Relaxed surfaces of Co3AlFe2 (P4/nmm)

Miller indices refer to the conventional cell with roughly a = 4.0 Å, c = 8.5 Å. A slab's termination, or an adsorbate's site, needn't be the most stable one. Unless it was free, the lattice is the bulk crystal's, which may come from another functional.

A (100) slab (4 Al, 12 Co and 8 Fe atoms, net moment 38.5 μB), relaxed in RPBE:
24
Lattice="4.0711 0 0 0 8.634 0 0 0 20.2466" pbc="T T F"
Al 0 7.201 6.976
Co 2.036 0.013 7.149
Fe 0 1.439 7.13
Fe 0 4.316 7.073
Co 2.036 2.893 7.159
Co 2.036 5.727 7.182
Al 2.036 1.437 9.141
Co 0 2.917 9.099
Fe 2.036 4.297 9.096
Co 0 5.723 9.084
Fe 2.036 7.205 9.092
Co 0 8.626 9.093
Co 2.036 5.717 11.147
Al 0 7.197 11.106
Co 2.036 0.008 11.154
Fe 0 1.429 11.155
Co 2.036 2.911 11.163
Fe 0 4.337 11.151
Co 0 2.907 13.065
Co 0 5.741 13.087
Fe 2.036 7.195 13.116
Co 0 8.621 13.097
Fe 2.036 4.318 13.173
Al 2.036 1.433 13.271

A (100) slab with H added as an adsorbate (8 Al, 24 Co, 16 Fe and 1 H atoms, net moment 76.7 μB), relaxed in RPBE with the first 24 atoms held:
49
Lattice="8.1422 0 0 0 8.634 0 0 0 20.2466" pbc="T T F"
Al 0 7.201 5.726
Al 4.071 7.201 5.726
Fe 0 4.316 5.823
Fe 4.071 4.316 5.823
Co 2.036 0.013 5.899
Co 6.107 0.013 5.899
Fe 0 1.439 5.88
Fe 4.071 1.439 5.88
Co 2.036 2.893 5.909
Co 6.107 2.893 5.909
Co 2.036 5.727 5.932
Co 6.107 5.727 5.932
Co 0 2.917 7.849
Co 4.071 2.917 7.849
Fe 2.036 4.297 7.846
Fe 6.107 4.297 7.846
Co 0 5.723 7.834
Co 4.071 5.723 7.834
Fe 2.036 7.205 7.842
Fe 6.107 7.205 7.842
Co 0 8.626 7.843
Co 4.071 8.626 7.843
Al 2.036 1.437 7.891
Al 6.107 1.437 7.891
Al 0.001 7.195 9.842
Co 2.034 0.005 9.901
Co 6.105 0.006 9.901
Fe 0 1.424 9.912
Fe 4.07 1.429 9.902
Co 2.03 2.912 9.914
Co 6.109 2.911 9.915
Fe -0.001 4.342 9.902
Fe 4.071 4.334 9.9
Co 2.033 5.716 9.897
Co 6.105 5.716 9.898
Al 4.073 7.196 9.855
Co 0.002 2.908 11.816
Co 4.071 2.897 11.815
Co 4.075 5.736 11.832
Co 0.001 5.76 11.846
Co 4.07 8.623 11.839
Co 8.14 8.587 11.844
Fe 2.035 4.319 11.925
Fe 6.102 4.313 11.924
Fe 2.068 7.192 11.879
Fe 6.086 7.194 11.895
Al 2.022 1.418 12.017
Al 6.119 1.419 12.02
H 7.749 7.19 12.794

A (100) slab with H added as an adsorbate (8 Al, 24 Co, 16 Fe and 1 H atoms, net moment 76.7 μB), relaxed in RPBE with the first 24 atoms held:
49
Lattice="8.1422 0 0 0 8.634 0 0 0 20.2466" pbc="T T F"
Al 0 7.201 5.726
Al 4.071 7.201 5.726
Fe 0 4.316 5.823
Fe 4.071 4.316 5.823
Co 2.036 0.013 5.899
Co 6.107 0.013 5.899
Fe 0 1.439 5.88
Fe 4.071 1.439 5.88
Co 2.036 2.893 5.909
Co 6.107 2.893 5.909
Co 2.036 5.727 5.932
Co 6.107 5.727 5.932
Co 0 2.917 7.849
Co 4.071 2.917 7.849
Fe 2.036 4.297 7.846
Fe 6.107 4.297 7.846
Co 0 5.723 7.834
Co 4.071 5.723 7.834
Fe 2.036 7.205 7.842
Fe 6.107 7.205 7.842
Co 0 8.626 7.843
Co 4.071 8.626 7.843
Al 2.036 1.437 7.891
Al 6.107 1.437 7.891
Al 0 7.196 9.842
Co 2.036 0.003 9.904
Co 6.106 0.003 9.904
Fe 0 1.427 9.903
Fe 4.071 1.427 9.905
Co 2.034 2.912 9.913
Co 6.109 2.912 9.913
Fe 0 4.339 9.897
Fe 4.071 4.336 9.902
Co 2.035 5.717 9.9
Co 6.108 5.717 9.9
Al 4.071 7.195 9.858
Co 0 2.903 11.81
Co 4.071 2.9 11.814
Co 0 5.747 11.838
Co 4.071 5.74 11.835
Co 0 8.612 11.834
Co 4.071 8.614 11.842
Fe 2.037 4.314 11.925
Fe 6.105 4.314 11.925
Fe 2.042 7.194 11.9
Fe 6.1 7.194 11.9
Al 2.028 1.421 12.02
Al 6.114 1.421 12.02
H 0 7.196 12.79

A (100) slab with H added as an adsorbate (8 Al, 24 Co, 16 Fe and 1 H atoms, net moment 76.9 μB), relaxed in RPBE with the first 24 atoms held:
49
Lattice="8.1422 0 0 0 8.634 0 0 0 20.2466" pbc="T T F"
Al 0 7.201 5.726
Al 4.071 7.201 5.726
Fe 0 4.316 5.823
Fe 4.071 4.316 5.823
Co 2.036 0.013 5.899
Co 6.107 0.013 5.899
Fe 0 1.439 5.88
Fe 4.071 1.439 5.88
Co 2.036 2.893 5.909
Co 6.107 2.893 5.909
Co 2.036 5.727 5.932
Co 6.107 5.727 5.932
Co 0 2.917 7.849
Co 4.071 2.917 7.849
Fe 2.036 4.297 7.846
Fe 6.107 4.297 7.846
Co 0 5.723 7.834
Co 4.071 5.723 7.834
Fe 2.036 7.205 7.842
Fe 6.107 7.205 7.842
Co 0 8.626 7.843
Co 4.071 8.626 7.843
Al 2.036 1.437 7.891
Al 6.107 1.437 7.891
Co 6.107 0.009 9.901
Fe 0.002 1.429 9.908
Fe 4.071 1.43 9.906
Co 2.036 2.916 9.923
Co 6.106 2.911 9.909
Fe 4.071 4.34 9.898
Fe 8.14 4.334 9.893
Co 2.036 5.717 9.886
Co 6.114 5.717 9.902
Al 4.072 7.196 9.855
Al 8.141 7.198 9.858
Co 2.037 8.632 9.915
Co 4.061 2.914 11.81
Co 8.132 2.903 11.809
Co 4.087 5.739 11.833
Co 4.061 8.617 11.841
Co 8.133 8.629 11.843
Fe 2.037 4.327 11.937
Fe 6.104 4.318 11.923
Co 8.128 5.744 11.851
Fe 2.039 7.193 11.885
Fe 6.102 7.196 11.867
Al 2.032 1.434 12.024
Al 6.096 1.434 12.014
H 1.339 5.787 12.861

A (100) slab with N added as an adsorbate (8 Al, 24 Co, 16 Fe and 1 N atoms, net moment 76.4 μB), relaxed in RPBE with the first 24 atoms held:
49
Lattice="8.1422 0 0 0 8.634 0 0 0 20.2466" pbc="T T F"
Al 0 7.201 5.726
Al 4.071 7.201 5.726
Fe 0 4.316 5.823
Fe 4.071 4.316 5.823
Co 2.036 0.013 5.899
Co 6.107 0.013 5.899
Fe 0 1.439 5.88
Fe 4.071 1.439 5.88
Co 2.036 2.893 5.909
Co 6.107 2.893 5.909
Co 2.036 5.727 5.932
Co 6.107 5.727 5.932
Co 0 2.917 7.849
Co 4.071 2.917 7.849
Fe 2.036 4.297 7.846
Fe 6.107 4.297 7.846
Co 0 5.723 7.834
Co 4.071 5.723 7.834
Fe 2.036 7.205 7.842
Fe 6.107 7.205 7.842
Co 0 8.626 7.843
Co 4.071 8.626 7.843
Al 2.036 1.437 7.891
Al 6.107 1.437 7.891
Co 6.107 0.025 9.878
Fe 0.015 1.427 9.879
Fe 4.056 1.427 9.879
Co 2.036 2.922 9.911
Co 6.107 2.891 9.892
Fe 4.08 4.34 9.912
Fe 8.134 4.34 9.912
Co 2.036 5.718 9.928
Co 6.107 5.713 9.881
Al 4.079 7.185 9.876
Al 8.134 7.185 9.876
Co 2.036 8.627 9.906
Co 0.014 0.019 11.825
Co 4.057 0.019 11.825
Co 0.018 2.87 11.795
Co 4.053 2.87 11.795
Fe 2.036 4.318 11.924
Co 4.202 5.735 11.914
Co 8.012 5.735 11.914
Fe 2.036 7.191 11.875
Fe 6.107 7.429 11.908
Al 2.036 1.431 12.016
Al 6.107 1.433 12.033
Fe 6.107 4.068 11.967
N 6.107 5.762 12.606

A (100) slab with N added as an adsorbate (8 Al, 24 Co, 16 Fe and 1 N atoms, net moment 75.9 μB), relaxed in RPBE with the first 24 atoms held:
49
Lattice="8.1422 0 0 0 8.634 0 0 0 20.2466" pbc="T T F"
Al 0 7.201 5.726
Al 4.071 7.201 5.726
Fe 0 4.316 5.823
Fe 4.071 4.316 5.823
Co 2.036 0.013 5.899
Co 6.107 0.013 5.899
Fe 0 1.439 5.88
Fe 4.071 1.439 5.88
Co 2.036 2.893 5.909
Co 6.107 2.893 5.909
Co 2.036 5.727 5.932
Co 6.107 5.727 5.932
Co 0 2.917 7.849
Co 4.071 2.917 7.849
Fe 2.036 4.297 7.846
Fe 6.107 4.297 7.846
Co 0 5.723 7.834
Co 4.071 5.723 7.834
Fe 2.036 7.205 7.842
Fe 6.107 7.205 7.842
Co 0 8.626 7.843
Co 4.071 8.626 7.843
Al 2.036 1.437 7.891
Al 6.107 1.437 7.891
Co 2.036 -0.001 9.902
Co 6.105 0.012 9.887
Fe 0.005 1.427 9.889
Fe 4.069 1.426 9.903
Co 2.038 2.916 9.91
Co 6.106 2.905 9.898
Fe 4.077 4.34 9.9
Fe 8.137 4.339 9.905
Co 2.035 5.719 9.908
Co 6.101 5.709 9.879
Al 4.081 7.192 9.861
Al 8.132 7.184 9.879
Co 8.138 0.024 11.825
Co 4.079 2.915 11.803
Co 8.138 2.877 11.79
Co 4.082 8.609 11.835
Fe 2.04 4.309 11.928
Co 0.019 5.735 11.893
Co 4.028 5.74 11.865
Fe 2.035 7.202 11.874
Fe 6.116 7.262 11.929
Al 2.055 1.432 12.009
Al 6.09 1.435 12.01
Fe 6.112 4.251 11.969
N 6.581 5.774 12.845

A (100) slab with N added as an adsorbate (8 Al, 24 Co, 16 Fe and 1 N atoms, net moment 75.5 μB), relaxed in RPBE with the first 24 atoms held:
49
Lattice="8.1422 0 0 0 8.634 0 0 0 20.2466" pbc="T T F"
Al 0 7.201 5.726
Al 4.071 7.201 5.726
Fe 0 4.316 5.823
Fe 4.071 4.316 5.823
Co 2.036 0.013 5.899
Co 6.107 0.013 5.899
Fe 0 1.439 5.88
Fe 4.071 1.439 5.88
Co 2.036 2.893 5.909
Co 6.107 2.893 5.909
Co 2.036 5.727 5.932
Co 6.107 5.727 5.932
Co 0 2.917 7.849
Co 4.071 2.917 7.849
Fe 2.036 4.297 7.846
Fe 6.107 4.297 7.846
Co 0 5.723 7.834
Co 4.071 5.723 7.834
Fe 2.036 7.205 7.842
Fe 6.107 7.205 7.842
Co 0 8.626 7.843
Co 4.071 8.626 7.843
Al 2.036 1.437 7.891
Al 6.107 1.437 7.891
Co 2.024 0.002 9.929
Co 6.118 0.002 9.929
Fe 4.071 1.415 9.905
Fe 0 1.457 9.861
Co 2.042 2.909 9.899
Co 6.1 2.909 9.899
Fe 0 4.313 9.859
Fe 4.071 4.351 9.897
Co 2.021 5.723 9.92
Co 6.121 5.723 9.92
Al 0 7.204 9.875
Al 4.071 7.196 9.863
Co 0 2.904 11.773
Co 4.071 2.894 11.795
Co 4.071 5.771 11.848
Co 0 0.187 11.868
Fe 2.072 4.277 11.918
Fe 6.069 4.277 11.918
Co 0 5.546 11.862
Co 4.071 8.578 11.857
Al 2.068 1.455 12.023
Al 6.073 1.455 12.023
Fe 1.998 7.189 11.958
Fe 6.144 7.189 11.958
N 0 7.188 12.503

A (100) slab (8 Al, 24 Co and 16 Fe atoms, net moment 77.1 μB), relaxed in RPBE with the first 24 atoms held:
48
Lattice="8.1422 0 0 0 8.634 0 0 0 20.2466" pbc="T T F"
Al 0 7.201 5.726
Al 4.071 7.201 5.726
Fe 0 4.316 5.823
Fe 4.071 4.316 5.823
Co 2.036 0.013 5.899
Co 6.107 0.013 5.899
Fe 0 1.439 5.88
Fe 4.071 1.439 5.88
Co 2.036 2.893 5.909
Co 6.107 2.893 5.909
Co 2.036 5.727 5.932
Co 6.107 5.727 5.932
Co 0 2.917 7.849
Co 4.071 2.917 7.849
Fe 2.036 4.297 7.846
Fe 6.107 4.297 7.846
Co 0 5.723 7.834
Co 4.071 5.723 7.834
Fe 2.036 7.205 7.842
Fe 6.107 7.205 7.842
Co 0 8.626 7.843
Co 4.071 8.626 7.843
Al 2.036 1.437 7.891
Al 6.107 1.437 7.891
Co 2.035 0.004 9.904
Co 6.107 0.004 9.904
Fe 0 1.428 9.902
Fe 4.071 1.427 9.904
Co 2.036 2.91 9.911
Co 6.106 2.91 9.911
Fe 0 4.336 9.9
Fe 4.071 4.337 9.901
Co 2.035 5.718 9.898
Co 6.107 5.718 9.898
Al 0 7.197 9.859
Al 4.071 7.197 9.857
Co 0 2.904 11.814
Co 4.071 2.905 11.814
Co 0 5.732 11.837
Co 4.071 5.735 11.837
Co 0 8.626 11.845
Co 4.071 8.621 11.846
Fe 2.036 4.31 11.923
Fe 6.106 4.31 11.923
Fe 2.034 7.193 11.872
Fe 6.108 7.193 11.872
Al 2.037 1.434 12.019
Al 6.105 1.434 12.019
